Relaxed structures: P-4m2 Si3Ge(210) [diamond structure (310)] on I-42d CuAlTe2(001)

3 cells of Si3Ge(210) on 4 of CuAlTe2(001), with [1-20] along [110]; the film is strained by +3.2% and −1.6% in the plane and −0.7% along its normal. The learned potential PET-MAD placed the film on the substrate, for up to three pairs of terminations. DFT then relaxed up to 6 Å on each side of the interface, with the rest of the substrate held and the rest of the film rigid, and the same atoms of each slab alone.

The interface (Al28Cu28Ge39H18Si117Te56), relaxed in r2SCAN+rVV10:
286
Lattice="6.0173 6.0173 0 -12.0345 12.0345 0 0 0 60.48" pbc="T T F"
Te -1.604 4.869 7.743
Te 4.414 4.869 7.743
Te -7.621 10.886 7.743
Te -1.604 10.886 7.743
Cu -2.387 3.642 9.741
Cu 3.63 3.642 9.741
Cu -8.404 9.66 9.741
Cu -2.387 9.66 9.741
Al -0.543 5.573 9.836
Al 5.474 5.573 9.836
Al -6.56 11.591 9.836
Al -0.543 11.591 9.836
Te -1.598 1.603 11.104
Te -4.499 4.511 11.062
Te 1.518 4.511 11.062
Te -7.615 7.62 11.104
Te -1.598 7.62 11.104
Te -10.517 10.528 11.062
Te -4.499 10.528 11.062
Te -7.615 13.637 11.104
Al 0.026 3.001 12.609
Cu -3.025 6.016 12.561
Cu 2.993 6.016 12.561
Al -5.991 9.018 12.609
Al 0.026 9.018 12.609
Cu -9.042 12.033 12.561
Cu -3.025 12.033 12.561
Al -5.991 15.035 12.609
Te -1.504 4.566 14.091
Te 4.513 4.566 14.091
Te -4.513 7.468 14.091
Te 1.504 7.468 14.091
Te -7.522 10.584 14.091
Te -1.504 10.584 14.091
Te -10.53 13.485 14.091
Te -4.513 13.485 14.091
Cu 0 0 15.586
Al -3.009 3.009 15.586
Al 3.009 3.009 15.586
Cu -6.017 6.017 15.586
Cu 0 6.017 15.586
Al -9.026 9.026 15.586
Al -3.009 9.026 15.586
Cu -6.017 12.034 15.586
Te -1.451 1.504 17.081
Te 1.451 4.513 17.081
Te -7.468 7.522 17.081
Te -1.451 7.522 17.081
Te -4.566 10.53 17.081
Te 1.451 10.53 17.081
Te -7.468 13.539 17.081
Te -4.566 16.547 17.081
Cu 0 3.009 18.576
Al -3.009 6.017 18.576
Al 3.009 6.017 18.576
Cu -6.017 9.026 18.576
Cu 0 9.026 18.576
Al -9.026 12.035 18.576
Al -3.009 12.035 18.576
Cu -6.017 15.043 18.576
Te 1.504 1.558 20.071
Te -1.504 4.459 20.071
Te -4.513 7.575 20.071
Te 1.504 7.575 20.071
Te -7.522 10.477 20.071
Te -1.504 10.477 20.071
Te -4.513 13.592 20.071
Te -7.522 16.494 20.071
Al 0 0 21.566
Cu -3.009 3.009 21.566
Cu 3.009 3.009 21.566
Al -6.017 6.017 21.566
Al 0 6.017 21.566
Cu -9.026 9.026 21.566
Cu -3.009 9.026 21.566
Al -6.017 12.034 21.566
Te -4.459 4.513 23.061
Te 1.558 4.513 23.061
Te -1.558 7.522 23.061
Te 4.459 7.522 23.061
Te -10.477 10.53 23.061
Te -4.459 10.53 23.061
Te -7.575 13.539 23.061
Te -1.558 13.539 23.061
Al 0.015 3.001 24.511
Cu -3.033 6.044 24.477
Cu 3.11 5.879 24.641
Al -6.08 9.135 24.583
Al 0.007 9.092 24.618
Cu -9.054 12.034 24.624
Cu -3.083 12.047 24.551
Al -5.966 14.998 24.56
Te -1.322 4.803 25.913
Te -4.451 7.564 25.945
Te 1.092 1.191 25.969
Te 1.853 7.764 25.989
Te -1.552 10.699 26.13
Te -4.6 13.385 26.138
Te -7.61 16.203 26.143
Te -7.658 10.479 26.242
Cu 0.74 5.77 26.922
Al -9.23 14.392 27.505
Al -2.814 3.454 27.563
Cu -6.421 6.798 27.589
Al -2.95 8.954 27.659
Cu -6.394 12.255 27.747
Al -2.501 14.211 27.674
Te -4.783 4.93 28.487
Te 2.247 4.68 28.615
Te -4.628 16.586 28.598
Te -4.584 10.728 28.797
Si -5.718 8.302 29.309
Si -9.518 12.738 29.398
Cu -7.218 16.718 29.434
Si -1.594 3.207 29.665
Ge -3.357 7.951 30.006
Ge -7.252 12.549 30.001
Si -3.369 14.704 30.001
Si 4.762 6.91 30.179
Ge 0.361 4.571 30.368
Si 0.771 9.495 30.528
Si -7.196 14.812 30.84
Si -7.231 8.794 31.038
Si 0.778 6.955 31.113
Si -3.296 10.168 31.051
Si -11.122 12.886 31.137
Si -3.104 4.178 31.238
Ge -1.003 10.706 31.719
Si -2.915 6.473 31.832
Si -6.909 10.968 31.848
Ge -4.999 14.828 31.815
Ge 3.079 6.779 31.926
Si 1.147 2.976 32.051
Si -6.824 7.002 32.619
Si -10.752 11.089 32.689
Si -8.645 15.073 32.733
Si -0.809 7.013 32.822
Si -4.744 10.996 32.753
Si -2.724 2.853 33.039
Ge -4.56 7.139 33.514
Si 3.526 5.176 33.634
Si -0.595 9.221 33.614
Ge -8.535 11.248 33.601
Si -4.499 13.224 33.574
Ge -0.501 3.225 33.736
Si -2.314 13.418 34.447
Si -0.349 5.446 34.525
Si -4.371 9.389 34.459
Si 1.608 9.418 34.543
Si -8.372 13.467 34.47
Si -6.311 17.454 34.461
Si -0.09 1.584 35.349
Si -4.102 5.595 35.349
Ge 1.878 5.605 35.341
Si -8.114 9.607 35.349
Ge -2.133 9.616 35.341
Ge -6.145 13.628 35.341
Si -1.924 5.814 36.216
Si 2.045 7.836 36.208
Si -5.935 9.826 36.216
Si -1.966 11.847 36.208
Si -9.947 13.838 36.216
Si -5.978 15.858 36.208
Ge -1.732 1.994 37.06
Si 2.317 3.99 37.068
Ge -5.743 6.006 37.06
Si -1.695 8.002 37.068
Ge -9.755 10.017 37.06
Si -5.707 12.014 37.068
Si -1.565 4.225 37.926
Si -5.577 8.237 37.926
Si 0.483 8.221 37.934
Si -9.588 12.248 37.926
Si -3.528 12.233 37.934
Si -7.54 16.244 37.934
Ge 0.675 4.401 38.778
Si 4.723 6.397 38.786
Ge -3.337 8.413 38.778
Si 0.712 10.409 38.786
Ge -7.348 12.424 38.778
Si -3.3 14.42 38.786
Si 0.842 6.632 39.645
Si -3.17 10.643 39.645
Si -7.181 14.655 39.645
Si -3.127 4.611 39.653
Si -7.139 8.623 39.653
Si -11.15 12.634 39.653
Si 1.113 2.787 40.505
Si -2.899 6.798 40.505
Ge 3.082 6.808 40.497
Si -6.91 10.81 40.505
Ge -0.93 10.82 40.497
Ge -4.941 14.831 40.497
Si -2.768 3.022 41.363
Si -6.78 7.033 41.363
Si -0.72 7.018 41.371
Si -10.791 11.045 41.363
Si -4.732 11.029 41.371
Si -8.743 15.041 41.371
Ge -0.529 3.198 42.215
Si 3.52 5.194 42.223
Ge -4.54 7.209 42.215
Si -0.492 9.206 42.223
Ge -8.552 11.221 42.215
Si -4.503 13.217 42.223
Si -0.362 5.429 43.082
Si -4.373 9.44 43.082
Si 1.687 9.425 43.09
Si -2.325 13.436 43.09
Si -8.385 13.452 43.082
Si -6.337 17.448 43.09
Si -0.09 1.584 43.942
Si -4.102 5.595 43.942
Ge 1.878 5.605 43.934
Si -8.114 9.607 43.942
Ge -2.133 9.616 43.934
Ge -6.145 13.628 43.934
Si -1.924 5.814 44.808
Si 2.045 7.836 44.8
Si -5.935 9.826 44.808
Si -1.966 11.847 44.8
Si -9.947 13.838 44.808
Si -5.978 15.858 44.8
Ge -1.732 1.994 45.652
Si 2.317 3.99 45.66
Ge -5.743 6.006 45.652
Si -1.695 8.002 45.66
Ge -9.755 10.017 45.652
Si -5.707 12.014 45.66
Si -1.547 4.227 46.514
Si -5.558 8.239 46.514
Si 0.488 8.217 46.523
Si -3.524 12.229 46.523
Si -9.57 12.25 46.514
Si -7.535 16.24 46.523
Ge 0.678 4.416 47.377
Si 4.721 6.392 47.377
Ge -3.334 8.427 47.377
Si 0.71 10.404 47.377
Ge -7.345 12.439 47.377
Si -3.302 14.415 47.377
Si -3.12 4.61 48.231
Si 0.885 6.644 48.24
Si -7.131 8.621 48.231
Si -3.126 10.655 48.24
Si -11.143 12.633 48.231
Si -7.138 14.667 48.24
Si 1.097 2.78 49.077
Si -2.914 6.792 49.077
Ge 3.123 6.849 49.104
Si -6.926 10.803 49.077
Ge -0.889 10.86 49.104
Ge -4.9 14.872 49.104
Si -0.739 7.104 49.881
Si -4.75 11.116 49.881
Si -8.762 15.127 49.881
Si -2.709 3.054 49.957
Si -6.721 7.066 49.957
Si -10.732 11.077 49.957
Ge -0.491 3.091 50.828
Si 3.544 5.223 50.799
Ge -4.502 7.103 50.828
Si -0.468 9.234 50.799
Ge -8.514 11.115 50.828
Si -4.479 13.246 50.799
H -0.534 6.183 51.031
H -4.545 10.194 51.031
H -8.557 14.206 51.031
H -0.16 4.339 51.633
H -4.171 8.35 51.633
H -8.183 12.362 51.633
Si 1.707 9.082 51.678
Si -2.304 13.094 51.678
Si -6.316 17.105 51.678
H -0.391 1.939 51.818
H -4.403 5.95 51.818
H -8.414 9.962 51.818
H 2.556 5.379 51.908
H -1.455 9.39 51.908
H -5.467 13.402 51.908
H 1.779 7.742 52.329
H -2.232 11.753 52.329
H -6.244 15.764 52.329
H 0.001 0.054 52.735
H -4.011 4.066 52.735
H -8.023 8.077 52.735

The strained slab of P-4m2 Si3Ge(210) [diamond structure (310)] alone (Ge39H18Si117), relaxed in r2SCAN+rVV10:
174
Lattice="6.0173 6.0173 0 -12.0345 12.0345 0 0 0 38.4" pbc="T T F"
Si -5.638 9.217 7.324
Ge -5.549 11.723 7.657
Ge 0.99 4.754 8.016
Si 0.736 9.547 8.114
Si -1.137 3.751 8.215
Si -7.838 12.309 8.305
Si -3.47 13.158 8.302
Ge -3.696 8.735 8.495
Si -0.954 1.428 8.709
Si 0.881 7.117 9.041
Si -7.182 8.469 8.97
Si -10.819 12.73 8.989
Si -3.229 4.462 9.072
Si -3.034 10.93 9.306
Si -7.18 14.128 9.552
Si -2.937 6.778 9.826
Ge -4.873 14.633 9.832
Si 0.997 2.955 9.883
Si -7.003 10.703 9.92
Ge -0.682 10.694 9.87
Ge 3.094 6.915 9.996
Si -6.67 6.941 10.73
Si -10.765 10.997 10.698
Si -0.726 7.042 10.78
Si -8.821 15.126 10.846
Si -4.783 10.961 10.91
Si -2.719 3.096 10.957
Si 3.541 5.262 11.683
Ge -4.481 7.197 11.659
Si -0.538 9.195 11.708
Ge -8.57 11.206 11.684
Si -4.519 13.158 11.739
Ge -0.478 3.249 11.758
Si -0.343 5.478 12.543
Si -2.268 13.409 12.496
Si -8.371 13.452 12.534
Si -6.289 17.432 12.508
Si -4.353 9.397 12.593
Si 1.646 9.431 12.6
Si -0.079 1.59 13.421
Si -4.09 5.602 13.421
Ge 1.89 5.611 13.413
Si -8.102 9.613 13.421
Ge -2.121 9.623 13.413
Ge -6.133 13.634 13.413
Si -1.912 5.821 14.287
Si 2.057 7.842 14.28
Si -5.924 9.833 14.287
Si -1.954 11.854 14.28
Si -9.935 13.844 14.287
Si -5.966 15.865 14.28
Ge -1.72 2.001 15.131
Si 2.328 3.997 15.139
Ge -5.732 6.012 15.131
Si -1.683 8.009 15.139
Ge -9.743 10.024 15.131
Si -5.695 12.02 15.139
Si -1.553 4.232 15.998
Si -5.565 8.243 15.998
Si 0.495 8.228 16.006
Si -3.517 12.24 16.006
Si -9.576 12.255 15.998
Si -7.528 16.251 16.006
Ge 0.687 4.408 16.85
Ge -3.325 8.419 16.85
Ge -7.336 12.431 16.85
Si 4.735 6.404 16.858
Si 0.724 10.416 16.858
Si -3.288 14.427 16.858
Si -3.115 4.618 17.724
Si 0.854 6.639 17.716
Si -7.127 8.629 17.724
Si -3.158 10.65 17.716
Si -11.139 12.641 17.724
Si -7.169 14.662 17.716
Si 1.125 2.794 18.576
Si -2.887 6.805 18.576
Ge 3.094 6.815 18.568
Si -6.898 10.817 18.576
Ge -0.918 10.826 18.568
Ge -4.929 14.838 18.568
Si -2.757 3.028 19.435
Si -6.768 7.04 19.435
Si -0.708 7.025 19.443
Si -4.72 11.036 19.443
Si -10.78 11.051 19.435
Si -8.732 15.048 19.443
Ge -0.517 3.204 20.287
Si 3.532 5.2 20.295
Ge -4.528 7.216 20.287
Si -0.48 9.212 20.295
Ge -8.54 11.227 20.287
Si -4.491 13.224 20.295
Si -0.35 5.435 21.154
Si -4.361 9.447 21.154
Si 1.698 9.431 21.161
Si -2.313 13.443 21.161
Si -8.373 13.458 21.154
Si -6.325 17.454 21.161
Si -0.079 1.59 22.013
Si -4.09 5.602 22.013
Ge 1.89 5.611 22.005
Si -8.102 9.613 22.013
Ge -2.121 9.623 22.005
Ge -6.133 13.634 22.005
Si -1.912 5.821 22.88
Si 2.057 7.842 22.872
Si -5.924 9.833 22.88
Si -1.954 11.854 22.872
Si -9.935 13.844 22.88
Si -5.966 15.865 22.872
Ge -1.72 2.001 23.724
Si 2.328 3.997 23.732
Ge -5.732 6.012 23.724
Si -1.683 8.009 23.732
Ge -9.743 10.024 23.724
Si -5.695 12.02 23.732
Si -1.535 4.234 24.585
Si -5.546 8.245 24.585
Si 0.499 8.224 24.595
Si -3.512 12.236 24.595
Si -9.558 12.257 24.585
Si -7.524 16.247 24.595
Ge 0.69 4.422 25.449
Si 4.733 6.399 25.448
Ge -3.322 8.434 25.449
Si 0.722 10.41 25.448
Ge -7.333 12.445 25.449
Si -3.29 14.422 25.448
Si -3.108 4.616 26.302
Si 0.897 6.65 26.312
Si -7.119 8.628 26.302
Si -3.115 10.662 26.312
Si -11.131 12.639 26.302
Si -7.126 14.673 26.312
Si 1.109 2.787 27.149
Si -2.903 6.798 27.149
Si -6.914 10.81 27.149
Ge 3.135 6.855 27.176
Ge -0.877 10.867 27.176
Ge -4.888 14.878 27.176
Si -2.697 3.061 28.029
Si -6.709 7.072 28.029
Si -0.727 7.111 27.952
Si -10.72 11.084 28.029
Si -4.739 11.123 27.952
Si -8.75 15.134 27.952
Ge -0.479 3.098 28.9
Si 3.555 5.229 28.87
Ge -4.491 7.11 28.9
Si -0.456 9.241 28.87
Ge -8.502 11.121 28.9
Si -4.468 13.252 28.87
H -0.522 6.189 29.103
H -4.533 10.201 29.103
H -8.545 14.212 29.103
H -0.148 4.346 29.704
H -4.16 8.357 29.704
H -8.171 12.368 29.704
Si 1.719 9.089 29.75
Si -2.292 13.1 29.75
Si -6.304 17.112 29.75
H -0.379 1.945 29.889
H -4.391 5.957 29.889
H -8.402 9.968 29.889
H 2.568 5.385 29.98
H -1.444 9.397 29.98
H -5.455 13.408 29.98
H 1.791 7.748 30.4
H -2.221 11.76 30.4
H -6.232 15.771 30.4
H 0.012 0.061 30.807
H -3.999 4.072 30.807
H -8.011 8.084 30.807
